Relaxed surfaces of Zr2Ru6B (Fm-3m)

Miller indices refer to the conventional cell with roughly a = 8.0 Å. A slab's termination, or an adsorbate's site, needn't be the most stable one. Unless it was free, the lattice is the bulk crystal's, which may come from another functional.

A (111) slab (3 B, 18 Ru and 6 Zr atoms), relaxed in PBEsol:
27
Lattice="5.6408 0 0 -2.8204 4.8851 0 0 0 26.623" pbc="T T F"
Ru 0 1.712 7.589
Ru -1.338 4.029 7.589
Ru 1.338 4.029 7.589
Zr 2.82 1.628 7.668
B 0 0 8.707
Ru 1.476 0.852 9.894
Ru 4.165 0.852 9.894
Ru 2.82 3.181 9.894
Zr 0 3.257 9.881
Ru 2.82 0.074 12.104
Ru 1.475 2.405 12.104
Ru 4.166 2.405 12.104
Zr 0 0 12.187
B 0 3.257 13.312
Zr 2.82 1.628 14.436
Ru 0 1.554 14.519
Ru -1.475 4.108 14.519
Ru 1.475 4.108 14.519
Ru 1.344 0.776 16.729
Ru 4.297 0.776 16.729
Zr 0 3.257 16.742
Ru 2.82 3.333 16.729
B 2.82 1.628 17.916
Zr 0 0 18.955
Ru -1.338 2.484 19.034
Ru 1.338 2.484 19.034
Ru 0 4.802 19.034

A (110) slab (4 B, 24 Ru and 8 Zr atoms), relaxed in PBEsol:
36
Lattice="5.6408 0 0 0 7.9773 0 0 0 26.1484" pbc="T T F"
Ru 1.498 0 7.677
Ru 4.143 0 7.677
B 2.82 3.989 8.795
Ru 2.82 1.87 8.854
Ru 2.82 6.107 8.854
Zr 0 1.986 8.98
Zr 0 5.992 8.98
Ru 1.455 0 10.21
Ru 4.186 0 10.21
Ru 1.364 3.989 10.234
Ru 4.276 3.989 10.234
B 0 0 11.746
Zr 2.82 2.018 11.657
Ru 0 2.063 11.658
Ru 0 5.914 11.658
Zr 2.82 5.959 11.657
Ru 1.342 3.989 12.971
Ru 4.299 3.989 12.971
Ru 1.478 0 13.177
Ru 4.163 0 13.177
B 2.82 3.989 14.402
Ru 2.82 1.925 14.49
Zr 0 1.971 14.492
Zr 0 6.007 14.492
Ru 2.82 6.052 14.49
Ru 1.456 0 15.915
Ru 4.185 0 15.915
Ru 1.365 3.989 15.938
Ru 4.276 3.989 15.938
Zr 2.82 2.003 17.169
Zr 2.82 5.974 17.169
Ru 0 2.118 17.294
Ru 0 5.859 17.294
B 0 0 17.354
Ru 1.322 3.989 18.472
Ru 4.319 3.989 18.472

A (100) slab (3 B, 18 Ru and 6 Zr atoms), relaxed in PBEsol with the first 9 atoms held:
27
Lattice="5.6408 0 0 0 5.6408 0 0 0 25.0659" pbc="T T F"
Ru 1.344 1.344 11.489
Ru 4.297 1.344 11.489
B 2.82 2.82 11.489
Ru 1.344 4.297 11.489
Ru 4.297 4.297 11.489
Ru 0 0 13.389
Zr 2.82 0 13.483
Zr 0 2.82 13.483
Ru 2.82 2.82 13.577
B 0 0 7.405
Ru 1.552 1.552 7.529
Ru 4.089 1.552 7.529
Ru 1.552 4.089 7.529
Ru 4.089 4.089 7.529
Ru 0 0 9.465
Zr 2.82 0 9.528
Zr 0 2.82 9.528
Ru 2.82 2.82 9.458
B 0 0 15.482
Ru 1.467 1.467 15.479
Ru 4.173 1.467 15.479
Ru 1.467 4.173 15.479
Ru 4.173 4.173 15.479
Zr 2.82 0 17.331
Zr 0 2.82 17.331
Ru 2.82 2.82 17.324
Ru 0 0 17.51

A (311) slab (5 B, 30 Ru and 10 Zr atoms), relaxed in PBEsol:
45
Lattice="5.6408 0 0 -2.8204 9.3542 0 0 0 25.8804" pbc="T T F"
Ru 2.82 3.267 7.748
Zr 0 3.478 7.746
Ru -1.298 8.114 7.661
Ru 1.298 8.114 7.661
B 0 0.112 7.998
Ru 1.522 1.321 8.721
Ru 4.119 1.321 8.721
Ru 0 6.028 8.703
Zr 2.82 6.021 8.738
Ru 1.469 3.779 9.897
Ru 4.172 3.779 9.897
Ru 2.82 8.476 9.941
Zr 0 8.475 10.028
B 0 5.118 10.553
Ru 2.82 1.73 11.039
Zr 0 1.678 11.125
Ru -1.485 6.431 11.153
Ru 1.485 6.431 11.153
Ru -1.477 8.873 12.322
Ru 1.477 8.873 12.322
Ru 0 4.21 12.414
Zr 2.82 4.26 12.375
B 2.82 0.85 12.94
Zr 0 6.795 13.506
Ru 2.82 6.845 13.466
Ru 1.344 2.182 13.558
Ru 4.297 2.182 13.558
Ru -1.335 4.624 14.727
Ru 1.335 4.624 14.727
Zr 0 0.022 14.755
Ru 0 9.325 14.842
B 2.82 5.937 15.328
Ru 0 2.579 15.94
Zr 2.82 2.58 15.852
Ru -1.352 7.276 15.983
Ru 1.352 7.276 15.983
Zr 0 5.034 17.143
Ru 1.522 0.38 17.16
Ru 4.119 0.38 17.16
Ru 2.82 5.027 17.178
B 0 1.588 17.882
Zr 2.82 7.577 18.135
Ru 0 7.788 18.133
Ru 1.523 2.941 18.22
Ru 4.118 2.941 18.22

A (211) slab (7 B, 42 Ru and 14 Zr atoms), relaxed in PBEsol:
63
Lattice="5.6408 0 0 0 13.8171 0 0 0 26.4755" pbc="T T F"
Ru 1.502 12.666 7.698
Ru 4.139 12.666 7.698
B 0 0.153 8.254
Zr 0 10.463 8.446
Ru 2.82 10.461 8.406
Ru 2.82 3.306 8.545
Zr 0 3.473 8.56
Ru 1.523 1.209 9.171
Ru 4.118 1.209 9.171
Ru 1.299 8.068 9.199
Ru 4.341 8.068 9.199
Ru 0 5.809 9.9
Zr 2.82 5.794 9.995
B 2.82 9.189 9.998
Ru 0 12.65 10.008
Zr 2.82 12.636 10.074
Ru 1.462 3.412 10.754
Ru 4.179 3.412 10.754
Ru 1.341 10.417 10.814
Ru 4.3 10.417 10.814
Ru 2.82 1.202 11.524
Zr 0 1.145 11.611
B 0 4.642 11.605
Zr 0 8.075 11.633
Ru 2.82 7.99 11.669
Ru 1.341 12.613 12.403
Ru 4.3 12.613 12.403
Ru 1.479 5.81 12.456
Ru 4.162 5.81 12.456
B 2.82 0 13.238
Ru 0 10.411 13.182
Zr 2.82 10.363 13.218
Ru 0 3.406 13.293
Zr 2.82 3.454 13.257
Ru 1.479 8.007 14.02
Ru 4.162 8.007 14.02
Ru 1.341 1.204 14.072
Ru 4.3 1.204 14.072
Zr 0 5.742 14.843
Ru 2.82 5.827 14.807
B 0 9.175 14.87
Zr 0 12.673 14.864
Ru 2.82 12.615 14.952
Ru 1.341 3.4 15.662
Ru 4.3 3.4 15.662
Ru 1.462 10.405 15.722
Ru 4.179 10.405 15.722
Zr 2.82 1.181 16.402
Ru 0 1.167 16.468
B 2.82 4.628 16.477
Zr 2.82 8.023 16.48
Ru 0 8.008 16.575
Ru 1.299 5.75 17.276
Ru 4.341 5.75 17.276
Ru 1.523 12.608 17.305
Ru 4.118 12.608 17.305
Zr 0 10.344 17.916
Ru 2.82 10.511 17.931
Zr 0 3.354 18.029
Ru 2.82 3.356 18.069
B 0 13.664 18.221
Ru 1.502 1.152 18.777
Ru 4.139 1.152 18.777
